Relaxed structures from a DFT study of an adlayer of acac on Ni(111)

They can include metastable forms and reference structures, such as a clean host or a free molecule. Learned potentials proposed many of the starting structures, and made any amorphous part.

A slab (C15H21Ni64O6, net moment 39.4 μB), relaxed in rev-vdW-DF2 with the first 32 atoms held:
106
Lattice="9.8909 0 0 -4.9455 8.5658 0 0 0 27.5" pbc="T T F"
Ni 0 0 6
Ni 2.473 0 6
Ni 4.946 0 6
Ni 7.418 0 6
Ni -1.236 2.141 6
Ni 1.236 2.141 6
Ni 3.709 2.141 6
Ni 6.182 2.141 6
Ni -2.473 4.283 6
Ni 0 4.283 6
Ni 2.473 4.283 6
Ni 4.946 4.283 6
Ni -3.709 6.424 6
Ni -1.236 6.424 6
Ni 1.236 6.424 6
Ni 3.709 6.424 6
Ni 0 1.428 8.019
Ni 2.473 1.428 8.019
Ni 4.946 1.428 8.019
Ni 7.418 1.428 8.019
Ni -1.236 3.569 8.019
Ni 1.236 3.569 8.019
Ni 3.709 3.569 8.019
Ni 6.182 3.569 8.019
Ni -2.473 5.71 8.019
Ni 0 5.71 8.019
Ni 2.473 5.71 8.019
Ni 4.946 5.71 8.019
Ni -3.709 7.852 8.019
Ni -1.236 7.852 8.019
Ni 1.236 7.852 8.019
Ni 3.709 7.852 8.019
Ni 3.717 0.688 10.014
Ni 6.188 0.671 10.045
Ni 8.673 0.732 10.041
Ni 7.428 2.847 9.994
Ni 2.482 2.855 9.993
Ni 4.95 2.856 9.994
Ni -1.234 4.987 10.034
Ni 3.708 5.013 10.018
Ni 2.472 7.131 10.014
Ni 4.973 7.141 10.026
Ni 1.254 0.7 10.05
Ni 0.023 2.863 10.066
Ni 1.236 4.983 10.065
Ni 6.183 4.998 10.079
Ni -2.471 7.132 10.108
Ni 0.003 7.12 10.057
Ni 6.178 2.103 11.927
Ni 0.066 0.039 12.033
Ni 7.426 0.027 12.026
Ni 1.276 2.139 12.006
Ni 3.776 2.129 11.97
Ni 7.339 4.213 12.02
Ni 2.476 4.293 12.023
Ni 4.911 4.285 12.037
Ni 3.738 6.431 11.97
Ni -1.239 2.16 12.069
Ni -1.224 6.359 12.059
Ni 1.282 6.417 12.061
Ni 0.02 8.537 12.097
Ni 0.02 4.279 12.175
Ni 6.183 6.415 12.171
Ni -2.444 8.55 12.17
O 3.715 7.852 13.468
C 2.858 1.726 13.703
O -1.844 3.247 13.68
O 3.48 4.072 13.696
H 1.827 2.053 13.94
C 3.855 2.795 13.883
C -0.693 5.348 13.874
C -0.692 3.885 14.012
O -0.549 8.444 13.962
C 3.171 0.356 14.126
H -1.716 5.745 14.064
O 5.978 6.001 14.117
O 1.421 6.388 14.052
H 5.837 3.262 14.598
C 0.373 6.042 14.628
C 3.62 7.847 14.782
H 5.303 1.593 14.941
H 0.134 2.128 14.938
C 4.979 2.633 14.869
H 6.599 0.047 14.97
H 7.853 1.284 14.983
C 0.092 3.212 15.111
H 1.112 3.613 15.197
C 5.422 6.132 15.249
H 1.38 0.064 15.313
C 7.607 0.274 15.351
C -2.487 8.435 15.355
H -2.315 7.368 15.511
C 4.348 6.993 15.591
H 4.601 2.961 15.855
H 6.814 4.681 16.044
H -0.429 3.371 16.074
C 0.263 6.273 16.112
H 2.874 0.418 16.224
H 0.146 7.353 16.289
H 7.603 0.266 16.449
C 6.057 5.384 16.411
H -0.592 5.746 16.555
H 1.197 5.952 16.598
H 4.112 7.043 16.657
H 5.301 4.837 16.993
H -3.357 6.104 17.097

A slab (C15H21Ni64O6, net moment 38.8 μB), relaxed in rev-vdW-DF2 with the first 32 atoms held:
106
Lattice="9.8909 0 0 -4.9455 8.5658 0 0 0 27.5" pbc="T T F"
Ni 0 0 6
Ni 2.473 0 6
Ni 4.946 0 6
Ni 7.418 0 6
Ni -1.236 2.141 6
Ni 1.236 2.141 6
Ni 3.709 2.141 6
Ni 6.182 2.141 6
Ni -2.473 4.283 6
Ni 0 4.283 6
Ni 2.473 4.283 6
Ni 4.946 4.283 6
Ni -3.709 6.424 6
Ni -1.236 6.424 6
Ni 1.236 6.424 6
Ni 3.709 6.424 6
Ni 0 1.428 8.019
Ni 2.473 1.428 8.019
Ni 4.946 1.428 8.019
Ni 7.418 1.428 8.019
Ni -1.236 3.569 8.019
Ni 1.236 3.569 8.019
Ni 3.709 3.569 8.019
Ni 6.182 3.569 8.019
Ni -2.473 5.71 8.019
Ni 0 5.71 8.019
Ni 2.473 5.71 8.019
Ni 4.946 5.71 8.019
Ni -3.709 7.852 8.019
Ni -1.236 7.852 8.019
Ni 1.236 7.852 8.019
Ni 3.709 7.852 8.019
Ni 1.261 0.714 10.028
Ni 3.716 0.726 9.995
Ni 6.193 0.701 10.029
Ni 8.665 0.694 9.992
Ni 0.016 2.85 10.02
Ni 4.934 2.874 10.038
Ni 7.431 2.857 10.002
Ni -2.45 7.126 10
Ni 0.004 7.136 10.011
Ni 2.469 7.113 10.033
Ni 4.954 7.148 10.028
Ni 2.466 2.859 10.08
Ni -1.223 4.984 10.095
Ni 1.239 4.984 10.073
Ni 3.742 5.005 10.114
Ni 6.18 4.973 10.059
Ni 6.196 2.146 11.946
Ni 8.619 2.112 11.941
Ni 4.968 0.059 12.026
Ni 3.709 2.154 12.043
Ni -3.669 6.432 11.953
Ni 1.193 6.413 12.048
Ni -2.448 8.537 11.995
Ni 2.437 8.56 12.007
Ni 0.097 0.001 12.062
Ni 1.257 2.102 12.145
Ni 0.018 4.209 12.142
Ni -2.447 4.28 12.068
Ni 2.469 4.296 12.07
Ni -1.235 6.402 12.09
Ni 3.718 6.507 12.085
Ni 4.977 4.345 12.298
H 8.473 1.826 13.647
C -0.371 1.343 13.674
O 3.597 4.72 13.739
O 3.287 7.883 13.661
C -1.08 8.062 13.651
O 6.332 3.875 13.842
O 4.178 1.857 13.874
O 0.657 6.44 13.882
H -2.165 8.274 13.855
C 4.697 0.661 14.015
O 0.284 3.603 13.986
C -0.624 6.716 14.029
C 4.463 8.481 13.969
C 0.619 2.332 14.133
H 6.609 1.203 14.825
H 5.204 6.676 14.825
C 3.73 4.732 15.028
C 5.21 7.75 15.046
C 5.767 0.544 15.067
C 6.091 3.871 15.108
H -2.406 6.086 15.079
H 2.101 1.12 15.195
H -0.998 4.968 15.166
C -1.315 6.013 15.157
H -3.645 8.07 15.162
H 1.202 8.091 15.167
C 1.575 2.073 15.268
H 2.334 2.854 15.301
H 1.633 4.995 15.397
H 8.052 3.042 15.506
C 4.889 4.306 15.686
H 2.637 6.397 15.732
C 2.596 5.299 15.825
H 5.321 0.886 16.019
H 4.696 7.904 16.014
C 7.163 3.375 16.054
H -0.999 6.487 16.108
H 1.005 2.087 16.217
H 6.771 2.547 16.661
H 7.455 4.174 16.75
H 4.855 4.316 16.777
H 2.673 5.02 16.885

A slab (C15H21Ni64O6, net moment 39.4 μB), relaxed in rev-vdW-DF2 with the first 32 atoms held:
106
Lattice="9.8909 0 0 -4.9455 8.5658 0 0 0 27.5" pbc="T T F"
Ni 0 0 6
Ni 2.473 0 6
Ni 4.946 0 6
Ni 7.418 0 6
Ni -1.236 2.141 6
Ni 1.236 2.141 6
Ni 3.709 2.141 6
Ni 6.182 2.141 6
Ni -2.473 4.283 6
Ni 0 4.283 6
Ni 2.473 4.283 6
Ni 4.946 4.283 6
Ni -3.709 6.424 6
Ni -1.236 6.424 6
Ni 1.236 6.424 6
Ni 3.709 6.424 6
Ni 0 1.428 8.019
Ni 2.473 1.428 8.019
Ni 4.946 1.428 8.019
Ni 7.418 1.428 8.019
Ni -1.236 3.569 8.019
Ni 1.236 3.569 8.019
Ni 3.709 3.569 8.019
Ni 6.182 3.569 8.019
Ni -2.473 5.71 8.019
Ni 0 5.71 8.019
Ni 2.473 5.71 8.019
Ni 4.946 5.71 8.019
Ni -3.709 7.852 8.019
Ni -1.236 7.852 8.019
Ni 1.236 7.852 8.019
Ni 3.709 7.852 8.019
Ni 1.252 0.698 10.046
Ni 3.716 0.696 10.029
Ni 6.189 0.671 10.043
Ni 8.673 0.731 10.037
Ni 4.938 2.845 9.993
Ni 7.425 2.847 9.99
Ni 2.477 2.857 10.003
Ni -1.225 4.99 10.031
Ni 3.7 5.01 10.024
Ni 6.203 5.008 10.043
Ni 2.476 7.13 10.017
Ni 4.969 7.135 10.029
Ni 0.019 2.865 10.065
Ni 1.239 4.983 10.072
Ni -2.469 7.138 10.113
Ni 0.006 7.123 10.058
Ni 6.166 2.107 11.926
Ni 4.957 4.274 11.944
Ni 0.057 0.027 12.025
Ni 7.424 0.026 12.022
Ni 1.251 2.129 11.998
Ni 3.755 2.176 12.019
Ni 7.351 4.217 12.005
Ni 3.744 6.401 11.992
Ni 8.64 2.157 12.061
Ni 2.503 4.277 12.076
Ni -1.223 6.361 12.055
Ni 1.287 6.417 12.056
Ni 0.02 8.55 12.095
Ni 0.023 4.276 12.177
Ni 6.182 6.408 12.172
Ni -2.437 8.548 12.166
O 3.704 7.867 13.465
C 2.776 1.592 13.691
O 8.006 3.257 13.67
H 1.716 1.813 13.936
O 3.007 3.972 13.921
C -0.634 5.301 13.872
C 3.614 2.796 13.954
C -0.727 3.858 14.036
H -1.64 5.784 13.975
O 1.442 6.414 14.032
O -0.494 8.436 13.973
O 5.919 5.979 14.114
C 3.211 0.273 14.156
H 5.554 3.474 14.581
C 0.438 5.989 14.629
H 5.285 1.73 14.83
C 3.606 7.882 14.779
H 7.788 1.308 14.93
H 0.037 2.058 14.927
C 4.812 2.715 14.861
H 6.569 0.041 15.002
C 0.039 3.14 15.116
H 1.075 3.501 15.191
C 7.583 0.305 15.34
C 5.387 6.146 15.254
C -2.4 8.318 15.397
H -3.48 8.502 15.397
H -2.207 7.25 15.534
C 4.339 7.039 15.597
H 4.47 2.924 15.893
H -0.469 3.303 16.086
H 6.776 4.693 16.051
C 0.369 6.162 16.122
H 2.985 0.294 16.258
H 0.283 7.236 16.346
H 7.615 0.336 16.438
C 6.008 5.387 16.416
H -0.483 5.634 16.567
H 1.309 5.801 16.567
H 4.112 7.105 16.663
H 5.244 4.824 16.972
H -3.425 6.098 17.123

A slab (C20H28Ni64O8, net moment 40 μB), relaxed in rev-vdW-DF2 with the first 32 atoms held:
120
Lattice="9.8909 0 0 -4.9455 8.5658 0 0 0 27.5" pbc="T T F"
Ni 0 0 6
Ni 2.473 0 6
Ni 4.946 0 6
Ni 7.418 0 6
Ni -1.236 2.141 6
Ni 1.236 2.141 6
Ni 3.709 2.141 6
Ni 6.182 2.141 6
Ni -2.473 4.283 6
Ni 0 4.283 6
Ni 2.473 4.283 6
Ni 4.946 4.283 6
Ni -3.709 6.424 6
Ni -1.236 6.424 6
Ni 1.236 6.424 6
Ni 3.709 6.424 6
Ni 0 1.428 8.019
Ni 2.473 1.428 8.019
Ni 4.946 1.428 8.019
Ni 7.418 1.428 8.019
Ni -1.236 3.569 8.019
Ni 1.236 3.569 8.019
Ni 3.709 3.569 8.019
Ni 6.182 3.569 8.019
Ni -2.473 5.71 8.019
Ni 0 5.71 8.019
Ni 2.473 5.71 8.019
Ni 4.946 5.71 8.019
Ni -3.709 7.852 8.019
Ni -1.236 7.852 8.019
Ni 1.236 7.852 8.019
Ni 3.709 7.852 8.019
Ni 1.254 0.718 9.998
Ni 6.17 0.71 10.022
Ni 8.68 0.727 10.034
Ni -0.004 2.863 10.047
Ni 1.226 4.987 10.027
Ni 3.715 4.99 9.983
Ni 6.201 4.987 10.034
Ni 2.475 7.135 9.984
Ni 4.974 7.141 9.976
Ni 3.725 0.741 10.103
Ni 4.953 2.85 10.074
Ni 7.428 2.831 10.092
Ni 2.502 2.869 10.063
Ni -1.257 4.977 10.054
Ni -2.455 7.125 10.056
Ni 0.01 7.136 10.075
Ni 7.42 -0.001 11.918
Ni 3.741 6.484 11.915
Ni 0.039 0.005 11.991
Ni 2.486 0.01 12.003
Ni 1.267 2.142 11.963
Ni 2.454 4.287 12.043
Ni 4.934 4.306 11.971
Ni 1.265 6.415 12.038
Ni 6.116 2.094 12.082
Ni -0.033 4.245 12.054
Ni 7.354 4.209 12.137
Ni -3.682 6.402 12.088
Ni -1.247 6.392 12.051
Ni -0.019 8.532 12.129
Ni -1.165 2.115 12.159
Ni 3.67 2.227 12.285
H 6.904 1.453 13.475
O 2.276 5.477 13.609
C 4.671 5.918 13.701
O -0.361 5.057 13.765
C 3.267 6.344 13.845
O -4.375 8.154 13.779
O -0.889 1.885 14.092
O 7.1 4.008 14.058
H 4.805 4.88 14.051
C 5.703 6.892 14.082
O -0.075 8.525 14.06
C 6.144 1.897 14.22
O 3.634 3.131 14.222
H 1.4 1.648 14.318
H 3.328 8.43 14.424
H 2.867 0.73 14.542
H 1.797 7.546 14.738
C 2.884 7.479 14.732
C 5.35 0.887 14.804
C 6.585 3.114 14.802
C 2.215 1.46 15.033
C -0.217 4.815 15.021
H -2.743 5.687 15.098
C 2.944 2.738 15.236
C -3.225 6.658 15.2
H -2.469 7.448 15.206
C -0.607 2.293 15.27
H -0.191 6.913 15.345
C -0.25 3.582 15.675
H 3.242 7.237 15.748
H 1.798 1.031 15.948
C -0.013 6.002 15.914
H -0.193 0.348 16.117
H -3.793 6.662 16.149
C 5.049 0.759 16.275
C 6.478 3.456 16.259
H 1.027 5.994 16.279
H 4.252 0.025 16.43
C -0.725 1.268 16.384
H 5.486 3.899 16.443
H 8.11 0.994 16.526
C 2.793 3.356 16.493
H 7.222 4.217 16.508
O 4.084 5.364 16.485
H 4.737 1.708 16.72
H -0.063 3.672 16.745
H 5.951 0.405 16.805
H -0.674 5.96 16.793
H 6.625 2.593 16.913
C 3.266 4.584 17.029
H 2.145 2.791 17.165
H -0.338 1.657 17.334
C 2.764 4.961 18.421
H 2.499 6.029 18.432
H 1.904 4.366 18.757
H 3.586 4.828 19.144

A slab (C20H28Ni64O8, net moment 41 μB), relaxed in rev-vdW-DF2 with the first 32 atoms held:
120
Lattice="9.8909 0 0 -4.9455 8.5658 0 0 0 27.5" pbc="T T F"
Ni 0 0 6
Ni 2.473 0 6
Ni 4.946 0 6
Ni 7.418 0 6
Ni -1.236 2.141 6
Ni 1.236 2.141 6
Ni 3.709 2.141 6
Ni 6.182 2.141 6
Ni -2.473 4.283 6
Ni 0 4.283 6
Ni 2.473 4.283 6
Ni 4.946 4.283 6
Ni -3.709 6.424 6
Ni -1.236 6.424 6
Ni 1.236 6.424 6
Ni 3.709 6.424 6
Ni 0 1.428 8.019
Ni 2.473 1.428 8.019
Ni 4.946 1.428 8.019
Ni 7.418 1.428 8.019
Ni -1.236 3.569 8.019
Ni 1.236 3.569 8.019
Ni 3.709 3.569 8.019
Ni 6.182 3.569 8.019
Ni -2.473 5.71 8.019
Ni 0 5.71 8.019
Ni 2.473 5.71 8.019
Ni 4.946 5.71 8.019
Ni -3.709 7.852 8.019
Ni -1.236 7.852 8.019
Ni 1.236 7.852 8.019
Ni 3.709 7.852 8.019
Ni 1.222 0.7 10.023
Ni 3.712 0.696 10.018
Ni 6.194 0.716 10.031
Ni 4.95 2.836 10.043
Ni 7.429 2.849 10
Ni 0.008 2.854 10.05
Ni 2.474 2.851 9.985
Ni 1.224 5.013 10.042
Ni 3.727 5.006 9.994
Ni -0.009 7.136 10.013
Ni 2.485 7.139 10.012
Ni 8.664 0.695 10.092
Ni -1.216 4.983 10.056
Ni 6.207 5.007 10.055
Ni -2.486 7.13 10.068
Ni 4.972 7.139 10.121
Ni 2.503 4.288 11.927
Ni 4.933 0.019 11.999
Ni -1.222 2.131 12.023
Ni 1.217 2.158 11.973
Ni 3.742 2.162 12.007
Ni 6.188 2.157 12.048
Ni -2.467 4.272 12.013
Ni 4.936 4.271 11.973
Ni -1.239 6.414 12.017
Ni 1.225 6.445 12.009
Ni 3.706 6.392 12.026
Ni -2.481 8.503 12.006
Ni 2.463 8.544 12.052
Ni 0.06 4.28 12.153
Ni -4.938 8.565 12.19
Ni 6.181 6.356 12.261
O 2.458 1.435 13.353
O 7.652 2.877 13.559
O 1.323 7.709 13.682
H -1.238 5.759 13.784
H 2.681 5.427 13.892
H 3.829 6.875 13.874
O -0.084 0.189 14.148
O 0.617 4.181 14.058
O 6.069 5.963 14.195
H -1.554 7.521 14.2
H 4.468 2.377 14.516
C 3.067 6.3 14.463
C -1.532 6.489 14.591
C 2.517 1.653 14.664
H 3.246 3.623 14.681
C 1.916 7.195 14.757
C 7.812 2.811 14.869
H 6.173 1.464 15.084
C 3.545 2.63 15.051
C -2.883 6.076 15.076
C 0.231 3.854 15.228
C 0.443 0.384 15.287
H 3.628 5.91 15.324
H -0.741 6.435 15.342
C 1.669 1.046 15.553
C 6.644 2.297 15.619
C -0.975 3.216 15.586
H 5.912 3.115 15.709
O 4.559 0.204 16.105
H 3.721 2.681 16.129
H 2.082 4.582 16.141
C 1.56 7.385 16.077
H 8.514 0.314 16.408
C 1.089 4.228 16.416
C -2.999 5.825 16.452
H 4.553 7.417 16.52
C 4.6 8.515 16.491
H 1.924 1.188 16.602
H 6.914 1.982 16.635
H -1.083 3.067 16.661
C 0.481 8.118 16.698
O 4.658 5.032 16.765
H 2.216 6.867 16.779
H 0.575 5.029 16.971
H -2.081 6.001 17.015
H 1.182 3.372 17.099
C 5.799 5.306 17.207
H 0.106 0.303 17.427
C 0.456 8.049 18.222
H 4.521 0.016 18.599
H 0.439 7.005 18.574
H 1.368 8.507 18.64
C 6.056 5.036 18.685
H 5.936 3.957 18.872
H -2.839 5.351 19.024
H 5.288 5.55 19.282

A slab (C20H28Ni64O8, net moment 40.7 μB), relaxed in rev-vdW-DF2 with the first 32 atoms held:
120
Lattice="9.8909 0 0 -4.9455 8.5658 0 0 0 27.5" pbc="T T F"
Ni 0 0 6
Ni 2.473 0 6
Ni 4.946 0 6
Ni 7.418 0 6
Ni -1.236 2.141 6
Ni 1.236 2.141 6
Ni 3.709 2.141 6
Ni 6.182 2.141 6
Ni -2.473 4.283 6
Ni 0 4.283 6
Ni 2.473 4.283 6
Ni 4.946 4.283 6
Ni -3.709 6.424 6
Ni -1.236 6.424 6
Ni 1.236 6.424 6
Ni 3.709 6.424 6
Ni 0 1.428 8.019
Ni 2.473 1.428 8.019
Ni 4.946 1.428 8.019
Ni 7.418 1.428 8.019
Ni -1.236 3.569 8.019
Ni 1.236 3.569 8.019
Ni 3.709 3.569 8.019
Ni 6.182 3.569 8.019
Ni -2.473 5.71 8.019
Ni 0 5.71 8.019
Ni 2.473 5.71 8.019
Ni 4.946 5.71 8.019
Ni -3.709 7.852 8.019
Ni -1.236 7.852 8.019
Ni 1.236 7.852 8.019
Ni 3.709 7.852 8.019
Ni 1.212 0.705 10.015
Ni 3.706 0.71 9.988
Ni 6.205 0.718 10.019
Ni 0.011 2.856 10.023
Ni 2.485 2.858 10.009
Ni 7.414 2.874 10.033
Ni 1.228 4.979 10.01
Ni 3.735 4.999 9.998
Ni 0.014 7.119 10.002
Ni 2.491 7.134 10.02
Ni 8.65 0.681 10.055
Ni 4.959 2.835 10.068
Ni -1.233 4.977 10.093
Ni 6.211 5.028 10.094
Ni -2.475 7.139 10.058
Ni 4.973 7.139 10.154
Ni 4.941 0.012 11.911
Ni -1.231 2.145 11.922
Ni 3.745 2.146 12.037
Ni 1.201 2.154 11.978
Ni 2.503 4.236 11.961
Ni 4.966 4.287 11.982
Ni -1.229 6.443 12.011
Ni 1.192 6.409 11.957
Ni 3.75 6.402 12.037
Ni -2.487 8.557 11.973
Ni 6.181 2.135 12.107
Ni 0.006 4.252 12.136
Ni 2.426 8.524 12.094
Ni 9.861 0.023 12.191
Ni 7.39 4.284 12.173
Ni -3.673 6.487 12.377
O 2.416 1.497 13.423
H 7.524 1.94 13.448
O 2.437 5.633 13.367
H -1.05 5.927 13.713
H -0.949 7.8 13.717
O 1.879 8.256 14.01
O 9.588 0.44 14.1
O 0.093 3.97 14.089
O 7.142 4.256 14.128
C 6.737 1.986 14.269
C -1.013 6.87 14.336
O -3.375 6.893 14.403
H 4.71 5.275 14.624
C 2.404 1.662 14.737
C 2.627 5.537 14.675
H 4.207 6.93 14.731
C 6.526 0.675 14.766
H 4.49 1.924 14.859
C 6.759 3.282 14.851
H 3.573 3.405 14.884
H -0.089 6.793 14.916
C 3.968 5.933 15.116
C -2.298 6.897 15.098
C 0.511 4.302 15.24
C 0.138 0.697 15.259
C 3.581 2.375 15.266
C 1.685 5.035 15.543
C 1.402 1.25 15.576
H 4.858 0.19 16.026
C 5.947 0.32 16.11
H -0.93 3.029 16.166
H 4.129 5.896 16.198
C 6.39 3.622 16.27
C 9.101 0.489 16.43
H 8.307 1.246 16.392
H 3.593 2.39 16.363
H 5.313 3.511 16.435
C -0.308 3.884 16.428
H 1.422 7.926 16.437
H 3.686 8.071 16.382
H 6.652 4.666 16.465
C -2.137 6.955 16.495
H 1.589 1.423 16.635
H 1.956 5.086 16.6
H -0.968 4.723 16.707
H -1.094 7.021 16.809
H 6.125 1.083 16.876
H 6.899 2.973 16.997
H 0.32 3.64 17.296
H -0.266 0.573 17.388
O 5.592 6.776 17.497
C -3.069 6.947 17.582
H -1.393 6.97 19.023
C -2.472 7.175 18.971
H -2.631 8.228 19.256
H -3.007 6.555 19.703

A slab (C20H28Ni64O8, net moment 40.9 μB), relaxed in rev-vdW-DF2 with the first 32 atoms held:
120
Lattice="9.8909 0 0 -4.9455 8.5658 0 0 0 27.5" pbc="T T F"
Ni 0 0 6
Ni 2.473 0 6
Ni 4.946 0 6
Ni 7.418 0 6
Ni -1.236 2.141 6
Ni 1.236 2.141 6
Ni 3.709 2.141 6
Ni 6.182 2.141 6
Ni -2.473 4.283 6
Ni 0 4.283 6
Ni 2.473 4.283 6
Ni 4.946 4.283 6
Ni -3.709 6.424 6
Ni -1.236 6.424 6
Ni 1.236 6.424 6
Ni 3.709 6.424 6
Ni 0 1.428 8.019
Ni 2.473 1.428 8.019
Ni 4.946 1.428 8.019
Ni 7.418 1.428 8.019
Ni -1.236 3.569 8.019
Ni 1.236 3.569 8.019
Ni 3.709 3.569 8.019
Ni 6.182 3.569 8.019
Ni -2.473 5.71 8.019
Ni 0 5.71 8.019
Ni 2.473 5.71 8.019
Ni 4.946 5.71 8.019
Ni -3.709 7.852 8.019
Ni -1.236 7.852 8.019
Ni 1.236 7.852 8.019
Ni 3.709 7.852 8.019
Ni 1.216 0.703 10.036
Ni 3.723 0.716 9.998
Ni 6.206 0.712 10.032
Ni 0.013 2.832 10.045
Ni 2.477 2.844 10.008
Ni 7.436 2.856 10.033
Ni -1.224 4.982 10.015
Ni 1.229 4.976 10.022
Ni 3.729 4.997 10.032
Ni 6.175 4.994 10.028
Ni -2.47 7.146 10.016
Ni -0.008 7.122 10.018
Ni 2.48 7.155 10.024
Ni 4.942 2.874 10.077
Ni 4.955 7.154 10.069
Ni 8.644 0.701 10.161
Ni 1.25 2.147 12.016
Ni 3.766 2.148 12.03
Ni 6.195 2.137 11.985
Ni 2.491 4.285 11.961
Ni 7.407 4.258 11.979
Ni -1.18 6.429 12.007
Ni 1.239 6.406 11.957
Ni 3.696 6.433 11.986
Ni 6.156 6.448 12.009
Ni -2.439 8.535 11.977
Ni 0.029 8.55 11.961
Ni -1.221 2.162 12.099
Ni 0.046 4.273 12.079
Ni 4.947 4.301 12.205
Ni -4.942 8.559 12.213
Ni 2.42 8.553 12.261
O 2.562 1.363 13.399
O -2.426 5.813 13.407
O -0.458 3.064 13.713
H 1.887 5.766 13.765
H 3.554 6.519 13.989
H 6.878 3.207 14.065
O 4.959 4.519 14.199
O 1.873 8.466 14.198
O -4.937 8.557 14.161
C 2.6 6.243 14.495
H -0.743 7.41 14.606
H 4.936 0.885 14.671
C 2.817 1.129 14.685
H 7.307 1.613 14.705
C -2.323 5.987 14.719
H 4.36 2.55 14.774
C 7.402 2.694 14.893
C -1.062 3.06 14.891
H -0.242 5.754 14.977
C 2.007 7.486 15.039
C 4.164 1.53 15.131
H 2.795 5.458 15.225
C -1.017 6.511 15.18
C 0.573 0.139 15.29
C 5.388 4.895 15.333
O 1.795 3.624 15.426
C 1.904 0.559 15.536
C 6.568 5.644 15.593
H 6.919 2.886 15.851
C -0.438 3.285 16.106
H 4.282 1.48 16.218
C 0.953 3.498 16.336
H 3.668 4.034 16.317
H -1.017 6.734 16.252
C 1.626 7.441 16.382
H 8.757 0.493 16.538
H 4.314 7.367 16.462
C 4.69 8.397 16.509
H 2.231 0.494 16.574
C 4.652 4.441 16.571
H -3.116 5.845 16.645
H 1.658 6.431 16.796
H -1.09 3.212 16.979
H 5.242 3.651 17.071
O 6.41 1.111 17.203
H 4.555 5.271 17.29
C 1.261 8.455 17.329
H -4.629 8.531 17.436
C 1.414 3.531 17.79
H 2.174 2.749 17.945
H 1.901 4.493 18.01
H 0.592 3.377 18.501
C 0.588 7.966 18.61
H -0.483 8.225 18.555
H 0.669 6.882 18.765
H 1.005 8.502 19.474
